Relaxed structures: I4/mmm Ba2ZrO4(001) on I-42d CdSiAs2(101)

4 cells of Ba2ZrO4(001) on 2 of CdSiAs2(101), with [1-10] along [010]; the film is strained by +4.9% and −0.2% in the plane and −1.2% along its normal. The learned potential PET-MAD placed the film on the substrate, for up to three pairs of terminations. DFT then relaxed up to 6 Å on each side of the interface, with the rest of the substrate held and the rest of the film rigid, and the same atoms of each slab alone.

The interface (40 As, 24 Ba, 20 Cd, 48 O, 20 Si and 12 Zr atoms), relaxed in r2SCAN+rVV10:
164
Lattice="5.8999 0 0 0 12.4103 0 0 0 60.48" pbc="T T F"
As 0.9 6.639 7.398
Cd 2.827 5.122 7.872
Cd 2.498 8.332 8.673
As 1.248 10.627 8.962
As 4.672 3.935 9.12
Si 0.032 5.946 9.469
As 1.67 1.82 9.882
Si 2.625 12.159 10.043
As 4.634 7.859 10.162
Si 3.009 3.571 10.803
Si 5.855 9.783 10.765
As 1.493 5.361 11.265
As 4.479 11.655 11.287
Cd 0.1 1.312 12.011
Cd 2.928 7.386 12.126
As 1.22 9.309 12.724
As 4.198 3.092 12.767
Cd 0 4.995 13.388
Cd 2.95 11.2 13.388
As 1.475 0.805 14.247
As 4.425 7.01 14.247
Si 2.95 2.593 14.686
Si 0 8.799 14.686
As 1.713 4.495 15.335
As 4.663 10.7 15.335
Si 0 0.192 15.983
Si 2.95 6.397 15.983
As 4.425 1.981 16.423
As 1.475 8.186 16.423
Cd 0 3.996 17.281
Cd 2.95 10.201 17.281
As 4.186 5.898 17.93
As 1.237 12.103 17.93
Cd 2.95 1.594 18.579
Cd 0 7.8 18.579
As 1.475 3.61 19.437
As 4.425 9.815 19.437
Si 2.95 5.398 19.876
Si 0 11.603 19.876
As 4.663 1.095 20.525
As 1.713 7.3 20.525
Si 0 2.997 21.174
Si 2.95 9.202 21.174
As 4.425 4.785 21.613
As 1.475 10.991 21.613
Cd 2.95 0.596 22.472
Cd 0 6.801 22.472
As 1.237 2.497 23.12
As 4.186 8.703 23.12
Cd 2.95 4.399 23.769
Cd 0 10.604 23.769
As 4.425 0.209 24.628
As 1.475 6.415 24.628
Si 0 1.998 25.067
Si 2.95 8.203 25.067
As 4.663 3.9 25.716
As 1.713 10.105 25.716
Si 0 5.802 26.365
Si 2.95 12.007 26.365
As 1.475 1.385 26.804
As 4.425 7.59 26.804
Cd 2.95 3.4 27.662
Cd 0 9.605 27.662
As 1.238 5.311 28.306
As 4.167 11.482 28.324
Cd 5.869 1 28.9
Cd 3.063 7.061 29.051
As 4.464 3.041 29.742
As 1.543 9.141 29.779
Si 0.057 4.804 30.284
Si 2.887 11.037 30.263
As 1.705 0.56 30.837
Si 5.564 8.647 30.979
As 4.616 6.567 31.207
Si 2.997 2.478 31.5
As 1.702 4.422 31.943
As 4.213 10.205 32.062
Cd 5.463 0.114 32.21
As 3.876 1.747 33.499
Cd 5.816 3.476 33.603
O 0.071 4.068 35.664
O 2.737 6.609 35.808
Ba 2.886 9.91 35.833
O 0.053 10.042 35.842
O 2.651 0.046 35.88
Ba 0.033 0.305 35.913
Ba 2.856 3.953 35.867
Ba 0.022 6.834 35.862
O 4.373 2.117 37.565
O 1.412 2.135 37.653
O 4.373 8.304 37.704
Zr 2.906 0.561 37.803
Zr 5.845 3.667 37.799
O 4.364 5.204 37.836
Zr 2.905 6.788 37.834
O 1.42 8.314 37.808
Zr 5.86 9.877 37.885
O 4.385 11.43 37.948
O 1.409 5.204 37.953
O 1.388 11.414 38.116
Ba 2.898 3.605 39.749
Ba 5.841 0.649 39.768
Ba 5.837 6.823 39.773
Ba 2.917 9.789 39.782
O 2.911 0.816 39.916
O 5.784 3.485 39.852
O 2.932 6.877 39.941
O 5.747 9.613 39.972
O 5.839 0.555 42.354
O 2.889 3.657 42.354
O 5.839 6.76 42.354
O 2.889 9.862 42.354
Ba 2.889 0.559 42.509
Ba 5.839 3.662 42.509
Ba 2.889 6.764 42.509
Ba 5.839 9.867 42.509
Zr 5.839 0.557 44.453
O 1.412 2.11 44.453
O 4.361 2.106 44.452
Zr 2.889 3.66 44.453
O 1.411 5.208 44.452
O 4.362 5.212 44.453
Zr 5.839 6.763 44.453
O 1.412 8.315 44.453
O 4.361 8.311 44.452
Zr 2.889 9.865 44.453
O 1.411 11.413 44.452
O 4.362 11.417 44.453
Ba 2.889 0.558 46.396
Ba 5.839 3.661 46.396
Ba 2.889 6.764 46.396
Ba 5.839 9.866 46.396
O 5.839 0.557 46.553
O 2.889 3.66 46.553
O 5.839 6.762 46.553
O 2.889 9.865 46.553
O 2.882 0.559 48.966
O 5.832 3.661 48.966
O 2.882 6.764 48.966
O 5.832 9.867 48.966
Ba 5.839 0.559 49.128
Ba 2.889 3.662 49.128
Ba 5.839 6.764 49.128
Ba 2.889 9.867 49.128
Zr 2.891 0.561 51.1
O 1.408 2.108 51.093
O 4.36 2.107 51.097
Zr 5.841 3.663 51.1
O 1.41 5.21 51.097
O 4.358 5.211 51.093
Zr 2.891 6.766 51.1
O 1.408 8.314 51.093
O 4.36 8.312 51.097
Zr 5.841 9.869 51.1
O 1.41 11.415 51.097
O 4.358 11.416 51.093
Ba 5.846 0.562 52.992
Ba 2.896 3.664 52.992
Ba 5.846 6.767 52.992
Ba 2.896 9.869 52.992
O 2.877 0.554 53.141
O 5.827 3.657 53.141
O 2.877 6.759 53.141
O 5.827 9.862 53.141

The strained slab of I4/mmm Ba2ZrO4(001) alone (24 Ba, 48 O and 12 Zr atoms), relaxed in r2SCAN+rVV10:
84
Lattice="5.8999 0 0 0 12.4103 0 0 0 30.72" pbc="T T F"
O 2.755 0.235 6.686
O 0.052 3.963 6.686
O 2.759 6.445 6.687
O 0.052 10.164 6.687
Ba 5.889 0.392 6.803
Ba 2.826 3.811 6.803
Ba 5.886 6.601 6.804
Ba 2.827 10.012 6.803
O 4.356 2.099 8.533
O 4.356 8.304 8.536
O 1.406 2.1 8.614
O 1.406 8.305 8.617
Zr 2.885 0.557 8.71
Zr 5.827 3.645 8.71
Zr 2.885 6.762 8.712
Zr 5.827 9.85 8.711
O 4.354 5.201 8.798
O 4.355 11.407 8.797
O 1.405 5.203 8.896
O 1.405 11.408 8.896
Ba 5.824 0.622 10.67
Ba 2.888 3.581 10.67
Ba 5.822 6.827 10.671
Ba 2.888 9.787 10.671
O 2.924 0.748 10.816
O 5.786 3.449 10.816
O 2.926 6.953 10.818
O 5.786 9.656 10.817
O 5.83 0.546 13.249
O 2.88 3.649 13.249
O 5.83 6.752 13.249
O 2.88 9.854 13.249
Ba 2.88 0.551 13.405
Ba 5.83 3.654 13.405
Ba 2.88 6.756 13.405
Ba 5.83 9.859 13.405
Zr 5.83 0.549 15.348
O 1.404 2.102 15.348
O 4.352 2.098 15.347
Zr 2.88 3.652 15.348
O 1.402 5.2 15.347
O 4.354 5.204 15.348
Zr 5.83 6.755 15.348
O 1.404 8.307 15.348
O 4.352 8.303 15.347
Zr 2.88 9.857 15.348
O 1.402 11.405 15.347
O 4.354 11.409 15.348
Ba 2.881 0.55 17.291
Ba 5.831 3.653 17.291
Ba 2.881 6.756 17.291
Ba 5.831 9.858 17.291
O 5.831 0.549 17.448
O 2.881 3.652 17.448
O 5.831 6.754 17.448
O 2.881 9.857 17.448
O 2.874 0.551 19.862
O 5.824 3.653 19.862
O 2.874 6.756 19.862
O 5.824 9.858 19.862
Ba 5.83 0.551 20.024
Ba 2.88 3.654 20.024
Ba 5.83 6.756 20.024
Ba 2.88 9.859 20.024
Zr 2.882 0.553 21.995
O 1.399 2.1 21.988
O 4.351 2.099 21.992
Zr 5.832 3.655 21.995
O 1.401 5.202 21.992
O 4.349 5.203 21.988
Zr 2.882 6.758 21.995
O 1.399 8.306 21.988
O 4.351 8.305 21.992
Zr 5.832 9.861 21.995
O 1.401 11.407 21.992
O 4.349 11.408 21.988
Ba 5.837 0.554 23.887
Ba 2.887 3.656 23.887
Ba 5.837 6.759 23.887
Ba 2.887 9.861 23.887
O 2.868 0.546 24.036
O 5.818 3.649 24.036
O 2.868 6.751 24.036
O 5.818 9.854 24.036
